Relaxed structures from a DFT study of a free-standing (211) film of 5 cation layers cut from antipolar orthorhombic (Pbca) HfO2; indexed on a 10.0 × 5.2 × 5.0 Å cell, with 8 H2O taken up on each face per 89 Å² cell

They can include metastable forms, forms that only their symmetry keeps from distorting, and reference structures, such as a clean host or a free molecule. Many lattices were held, and may come from another functional. Learned potentials proposed many of the starting structures, and made any amorphous part.

A film (32 H, 40 Hf and 96 O atoms), relaxed in r2SCAN+rVV10:
168
Lattice="7.2538 0 0 0.2457 12.3323 0 0 0 34.7" pbc="T T F"
H 0.299 6.438 6.999
O 0.156 6.193 7.915
H 0.334 7.037 8.505
H 1.165 5.11 8.722
H 6.024 5.419 8.658
H 0.72 11.758 8.732
H 7.343 8.907 9.046
O 1.645 11.606 8.964
H 1.789 0.228 9.05
H 6.569 1.99 9.132
H 1.967 2.341 9.086
O 5.348 4.849 9.091
H 5.816 3.96 9.187
H 4.094 10.888 9.264
H 0.734 3.786 9.445
O 1.496 4.427 9.36
O 0.527 8.137 9.427
O 5.035 10.688 9.392
O 2.306 1.561 9.532
H 4.895 7.572 9.451
H 5.064 9.69 9.517
O 6.7 2.739 9.721
H 3.593 3.628 9.718
H 1.829 8.971 9.907
O 5.097 8.234 10.122
O 2.472 9.469 10.487
O 3.913 3.46 10.613
O 3.318 6.248 10.606
O 6.866 0.116 10.736
O 6.988 5.902 10.899
O 3.459 12.03 11.044
O 6.998 9.989 11.222
Hf 5.029 5.166 11.322
Hf 1.493 11.239 11.272
Hf 6.906 7.947 11.434
Hf 3.043 1.736 11.486
Hf 1.663 5.233 11.5
Hf 5.415 11.416 11.516
Hf 6.975 1.961 11.691
O 1.378 3.212 11.717
Hf 3.488 8.075 11.664
O 4.999 1.186 12.031
O 1.575 7.385 12.094
O 1.376 0.771 12.366
O 5.954 3.754 12.437
O 5.235 7.006 12.37
O 4.372 9.833 12.405
O 3.322 4.984 12.773
O 1.645 10.442 13.15
O 0.663 5.456 13.454
O 7.007 8.367 13.523
O 6.169 11.619 13.456
O 3.329 2.255 13.581
O 3.379 7.967 13.792
O 6.943 1.892 13.855
O 3.513 12.15 14.189
Hf 4.976 1.039 14.256
Hf 1.456 7.199 14.284
Hf 3.376 10.126 14.321
Hf 6.833 3.993 14.36
Hf 1.624 1.185 14.475
Hf 5.353 7.374 14.495
Hf 3.463 4.138 14.587
Hf 7.26 10.275 14.551
O 5.203 5.353 14.668
O 1.5 3.27 14.978
O 5.332 9.495 15.047
O 5.118 2.915 15.252
O 1.726 9.124 15.296
O 2.487 5.874 15.43
O 0.822 12.026 15.378
O 7.072 7.07 15.663
O 5.15 0.237 16.12
O 2.467 1.418 16.378
O 4.376 7.597 16.39
O 3.495 10.514 16.442
O 7.099 4.39 16.494
O 7.135 10.127 16.708
O 3.453 4.021 16.801
O 7.031 1.942 17.096
Hf 1.489 3.173 17.171
Hf 5.206 9.357 17.2
Hf 3.333 6.11 17.334
Hf 7.112 12.253 17.301
Hf 5.382 3.315 17.367
Hf 1.849 9.505 17.399
Hf 3.51 0.069 17.5
Hf 7.227 6.253 17.529
O 1.685 7.484 17.605
O 5.263 5.405 17.899
O 1.826 11.631 17.992
O 1.617 5.036 18.206
O 4.339 1.829 18.31
O 6.248 8.008 18.322
O 5.467 11.245 18.258
O 3.566 9.189 18.581
O 1.643 2.357 19.037
O 6.229 3.552 19.27
O 0.886 9.732 19.322
O 6.99 0.303 19.404
O 3.598 6.511 19.448
O 7.216 6.156 19.723
O 3.629 12.264 19.653
O 3.513 4.073 20.032
Hf 5.253 5.288 20.113
Hf 1.701 11.483 20.15
Hf 3.362 2.053 20.205
Hf 7.092 8.242 20.225
Hf 1.883 5.434 20.34
Hf 7.26 2.228 20.417
Hf 3.74 8.387 20.444
Hf 5.586 11.633 20.379
O 5.449 9.609 20.512
O 1.773 7.534 20.846
O 5.337 1.459 20.908
O 5.387 7.171 21.119
O 1.709 1.059 21.177
O 0.8 3.97 21.246
O 2.792 10.139 21.244
O 7.316 11.315 21.55
O 5.394 4.441 21.927
O 3.481 2.42 22.33
O 2.762 5.672 22.263
O 7.34 8.654 22.335
O 4.589 11.925 22.295
O 7.14 2.041 22.607
O 3.717 8.239 22.669
Hf 5.227 1.351 23.037
O 7.338 6.214 22.985
Hf 1.741 7.464 23.01
Hf 7.053 4.193 23.201
Hf 5.672 7.69 23.215
Hf 3.547 10.342 23.185
Hf 1.81 1.478 23.266
Hf 3.687 4.259 23.379
Hf 0.215 10.518 23.428
O 1.964 11.769 23.477
O 5.503 9.728 23.655
O 1.728 3.524 23.801
O 1.85 9.309 23.965
O 5.398 3.178 24.094
O 4.803 5.964 24.087
O 6.489 12.289 24.212
O 3.618 1.193 24.578
H 6.886 0.454 24.793
H 5.124 5.797 24.981
O 2.015 6.686 24.979
H 3.82 1.855 25.25
O 6.406 7.865 25.17
H 3.898 12.071 25.182
O 0.934 1.288 25.273
O 7.218 5 25.341
H 0.727 5.64 25.256
O 3.928 11.072 25.307
H 4.869 10.873 25.435
H 2.9 5.466 25.514
O 3.368 4.577 25.61
H 6.746 7.085 25.616
H 2.149 7.435 25.569
H 1.371 0.518 25.654
H 6.925 9.198 25.65
O 7.316 10.152 25.735
H 2.691 4.007 26.042
H 0.295 4.316 25.978
H 0.987 9.998 25.968
H 1.125 2.388 26.195
O 1.301 3.233 26.785
H 1.155 2.988 27.701

A film (32 H, 40 Hf and 96 O atoms), relaxed in r2SCAN+rVV10:
168
Lattice="7.2538 0 0 0.2457 12.3323 0 0 0 34.7" pbc="T T F"
H 3.653 4.145 6.977
O 3.556 4.245 7.925
H 4.318 4.852 8.291
H 2.149 4.599 8.729
H 0.867 10.118 8.806
O 1.05 11.068 8.949
H 6.212 5.468 8.965
H 7.428 11.483 9.032
H 2.038 0.802 9.063
H 0.87 7.359 9.112
H 6.172 2.605 9.183
O 5.274 5.514 9.178
H 0.719 4.086 9.3
O 1.383 4.823 9.318
H 4.151 10.8 9.33
H 1.11 2.064 9.366
O 5.102 10.65 9.442
O 2.038 1.685 9.452
H 3.824 3.42 9.533
H 5.059 7.477 9.535
O 0.616 8.185 9.538
H 5.181 9.639 9.548
O 6.943 2.795 9.725
H 1.813 8.95 10.004
O 5.118 8.228 10.16
O 4.058 3.344 10.476
O 2.5 9.508 10.524
O 3.282 6.265 10.671
O 6.891 0.142 10.756
O 3.454 12.139 10.906
O 7.007 5.916 11.008
Hf 5.047 5.178 11.268
O 7.002 10.024 11.314
Hf 1.505 11.242 11.317
Hf 6.913 7.975 11.443
Hf 3.079 1.801 11.54
Hf 1.66 5.28 11.522
Hf 5.424 11.438 11.535
Hf 6.995 2.002 11.706
O 1.445 3.22 11.658
Hf 3.51 8.088 11.683
O 5.017 1.193 12.057
O 1.595 7.418 12.161
O 1.406 0.8 12.373
O 5.997 3.763 12.442
O 5.232 7.012 12.395
O 4.351 9.898 12.421
O 3.363 4.894 12.736
O 1.651 10.48 13.181
O 0.71 5.454 13.503
O 6.185 11.639 13.479
O 3.344 2.249 13.586
O 7.011 8.378 13.555
O 3.401 7.997 13.821
O 6.965 1.904 13.867
O 3.53 12.162 14.199
Hf 4.999 1.042 14.284
Hf 1.468 7.222 14.313
Hf 6.844 4.007 14.371
Hf 3.389 10.138 14.352
Hf 1.634 1.185 14.499
Hf 5.364 7.381 14.508
Hf 3.478 4.154 14.589
Hf 7.262 10.284 14.574
O 5.217 5.361 14.684
O 1.52 3.271 14.992
O 5.339 9.512 15.07
O 5.125 2.922 15.263
O 1.734 9.145 15.317
O 2.527 5.887 15.434
O 0.83 12.037 15.404
O 7.083 7.077 15.688
O 5.162 0.242 16.143
O 2.484 1.421 16.395
O 4.391 7.609 16.415
O 7.114 4.397 16.512
O 3.505 10.527 16.468
O 7.145 10.137 16.732
O 3.467 4.028 16.822
O 7.044 1.95 17.113
Hf 1.505 3.182 17.185
Hf 5.217 9.364 17.224
Hf 3.349 6.117 17.349
Hf 7.125 12.262 17.328
Hf 5.395 3.325 17.382
Hf 1.86 9.515 17.424
Hf 3.522 0.078 17.528
Hf 7.239 6.261 17.55
O 1.7 7.492 17.616
O 5.277 5.414 17.917
O 1.838 11.642 18.017
O 1.63 5.046 18.223
O 4.354 1.838 18.331
O 6.262 8.018 18.347
O 5.479 11.255 18.284
O 3.577 9.201 18.605
O 1.657 2.366 19.054
O 6.24 3.562 19.289
O 0.899 9.741 19.346
O 7.002 0.312 19.429
O 3.612 6.522 19.467
O 7.23 6.166 19.745
O 3.642 12.274 19.678
O 3.526 4.084 20.053
Hf 5.266 5.298 20.133
Hf 3.375 2.064 20.225
Hf 7.104 8.251 20.249
Hf 1.714 11.493 20.175
Hf 7.272 2.239 20.435
Hf 1.897 5.444 20.359
Hf 5.598 11.643 20.404
Hf 3.753 8.396 20.468
O 5.462 9.618 20.536
O 5.349 1.47 20.929
O 1.786 7.544 20.868
O 5.4 7.18 21.142
O 1.722 1.071 21.197
O 0.813 3.98 21.265
O 2.805 10.148 21.268
O 7.329 11.326 21.574
O 5.407 4.452 21.947
O 2.774 5.682 22.284
O 4.603 11.936 22.319
O 3.494 2.431 22.351
O 7.353 8.665 22.358
O 7.153 2.052 22.626
O 3.73 8.249 22.693
O 7.351 6.224 23.006
Hf 1.754 7.474 23.033
Hf 5.241 1.363 23.057
Hf 7.066 4.203 23.22
Hf 5.685 7.699 23.237
Hf 3.56 10.352 23.208
Hf 1.822 1.489 23.286
Hf 3.699 4.27 23.399
Hf 0.227 10.529 23.452
O 1.976 11.78 23.499
O 5.515 9.738 23.679
O 1.74 3.534 23.821
O 1.863 9.319 23.988
O 5.412 3.189 24.114
O 4.815 5.975 24.11
O 6.502 12.3 24.235
O 3.631 1.205 24.599
H 6.899 0.466 24.815
H 5.141 5.804 25.001
O 2.028 6.694 25.002
O 6.424 7.875 25.191
H 3.911 12.083 25.203
O 0.949 1.299 25.294
H 3.832 1.866 25.271
H 0.741 5.648 25.277
O 3.94 11.085 25.329
O 7.231 5.008 25.361
H 2.915 5.473 25.537
H 4.882 10.886 25.457
O 3.381 4.584 25.632
H 6.764 7.094 25.636
H 2.16 7.443 25.592
H 1.385 0.529 25.674
H 6.941 9.208 25.673
O 7.331 10.162 25.758
H 0.308 4.324 25.999
H 1.003 10.009 25.989
H 2.704 4.014 26.064
H 1.141 2.397 26.216
O 1.318 3.242 26.807
H 1.175 2.996 27.723

A film (32 H, 40 Hf and 96 O atoms), relaxed in r2SCAN+rVV10:
168
Lattice="7.2538 0 0 0.2457 12.3323 0 0 0 34.7" pbc="T T F"
H 0.306 6.444 7.006
O 0.163 6.198 7.922
H 0.342 7.043 8.513
H 1.173 5.115 8.729
H 6.031 5.424 8.664
H 0.734 11.765 8.736
O 1.657 11.612 8.973
H 1.802 0.234 9.058
H 6.567 1.995 9.14
H 1.98 2.346 9.091
O 5.356 4.853 9.098
H 7.352 8.912 9.055
H 5.826 3.965 9.195
H 4.101 10.891 9.271
O 1.504 4.431 9.366
O 0.535 8.142 9.435
O 5.043 10.692 9.399
O 2.32 1.566 9.537
H 0.742 3.791 9.451
H 4.903 7.576 9.457
H 5.072 9.693 9.524
O 6.707 2.744 9.729
H 3.608 3.629 9.725
H 1.837 8.975 9.914
O 5.106 8.237 10.129
O 2.48 9.473 10.494
O 3.922 3.466 10.622
O 3.326 6.253 10.613
O 6.874 0.121 10.743
O 6.996 5.906 10.906
O 3.467 12.035 11.052
O 7.006 9.993 11.229
Hf 5.037 5.172 11.329
Hf 1.501 11.244 11.278
Hf 6.914 7.952 11.442
Hf 3.052 1.741 11.493
Hf 1.671 5.238 11.506
Hf 5.423 11.421 11.522
Hf 6.983 1.966 11.698
O 1.386 3.217 11.722
Hf 3.497 8.079 11.671
O 5.007 1.191 12.038
O 1.584 7.389 12.101
O 1.384 0.776 12.372
O 5.963 3.759 12.445
O 5.243 7.011 12.378
O 4.38 9.837 12.411
O 3.33 4.99 12.78
O 1.654 10.447 13.157
O 0.671 5.461 13.462
O 7.015 8.372 13.531
O 6.179 11.624 13.462
O 3.338 2.26 13.588
O 3.387 7.972 13.799
O 6.951 1.896 13.862
O 3.521 12.154 14.194
Hf 4.985 1.043 14.264
Hf 1.464 7.204 14.292
Hf 3.385 10.13 14.327
Hf 6.841 3.998 14.366
Hf 1.633 1.188 14.482
Hf 5.361 7.379 14.505
Hf 3.471 4.143 14.593
Hf 7.268 10.281 14.557
O 5.211 5.358 14.675
O 1.508 3.275 14.983
O 5.341 9.5 15.055
O 5.126 2.92 15.259
O 1.735 9.129 15.303
O 2.496 5.88 15.437
O 0.829 12.031 15.386
O 7.08 7.075 15.673
O 5.16 0.237 16.125
O 2.476 1.42 16.384
O 4.383 7.605 16.399
O 3.503 10.519 16.448
O 7.106 4.396 16.502
O 7.144 10.132 16.715
O 3.461 4.027 16.808
O 7.037 1.949 17.111
Hf 1.498 3.18 17.174
Hf 5.214 9.365 17.209
Hf 3.341 6.117 17.342
Hf 7.12 12.257 17.309
Hf 5.391 3.327 17.372
Hf 1.856 9.513 17.404
Hf 3.518 0.07 17.51
Hf 7.233 6.262 17.541
O 1.693 7.492 17.615
O 5.27 5.415 17.902
O 1.834 11.634 18
O 1.622 5.044 18.212
O 4.351 1.832 18.307
O 6.256 8.02 18.335
O 5.48 11.25 18.27
O 3.57 9.203 18.59
O 1.657 2.359 19.034
O 6.215 3.555 19.288
O 0.894 9.74 19.336
O 7.005 0.298 19.417
O 3.609 6.524 19.46
O 7.217 6.168 19.735
O 3.64 12.262 19.659
O 3.523 4.084 20.028
Hf 5.258 5.295 20.129
Hf 3.39 2.066 20.194
Hf 7.099 8.255 20.238
Hf 1.707 11.486 20.164
Hf 1.894 5.442 20.349
Hf 7.273 2.22 20.405
Hf 5.599 11.634 20.403
Hf 3.732 8.4 20.453
O 5.449 9.614 20.528
O 5.346 1.46 20.902
O 1.767 7.539 20.858
O 5.392 7.193 21.134
O 1.748 1.072 21.169
O 0.779 3.979 21.217
O 2.794 10.15 21.262
O 7.314 11.33 21.588
O 5.38 4.532 21.973
O 3.531 2.443 22.322
O 2.743 5.674 22.269
O 4.591 11.933 22.323
O 7.341 8.643 22.365
O 7.166 1.996 22.58
O 3.697 8.231 22.662
Hf 5.23 1.379 23.033
Hf 1.74 7.436 23.036
O 7.287 6.214 23.052
Hf 1.877 1.475 23.222
Hf 7.091 4.176 23.174
Hf 5.645 7.662 23.19
Hf 3.545 10.339 23.203
Hf 3.701 4.287 23.457
Hf 0.252 10.486 23.489
O 1.948 11.787 23.502
O 1.751 3.525 23.691
O 5.474 9.679 23.677
O 1.867 9.299 23.972
O 5.474 3.191 24.052
O 4.677 6.092 24.236
O 6.296 0.053 24.295
O 3.63 1.205 24.574
O 1.804 6.591 24.976
H 0.105 0.981 25.114
H 6.211 11.935 25.085
H 3.684 1.974 25.178
H 4.925 6.022 25.177
O 6.614 7.837 25.208
O 0.908 1.544 25.286
H 0.205 7.353 25.344
O 3.846 11.061 25.337
H 3.84 12.065 25.258
O 0.151 4.576 25.404
H 0.815 5.324 25.402
H 0.602 2.443 25.489
O 3.486 3.91 25.549
H 2.542 6.835 25.543
H 6.787 8.818 25.505
O 7.099 10.278 25.627
H 4.714 10.766 25.648
H 2.558 4.003 25.789
H 6.634 4.816 25.986
H 0.64 10.376 26.161
H 4.464 4.575 26.414
O 5.237 5.177 26.764
H 5.109 5.365 27.694
